Relaxed crystal structures

MnCoAs (Pnma), relaxed in PBE:
{"group": "Pnma", "cell": {"a": 6.135, "b": 3.614, "c": 6.953}, "sites": [["Mn", "4c", 0.0294, 0.25, 0.1713], ["Co", "4c", 0.1406, 0.25, 0.5641], ["As", "4c", 0.7628, 0.25, 0.6256]]}
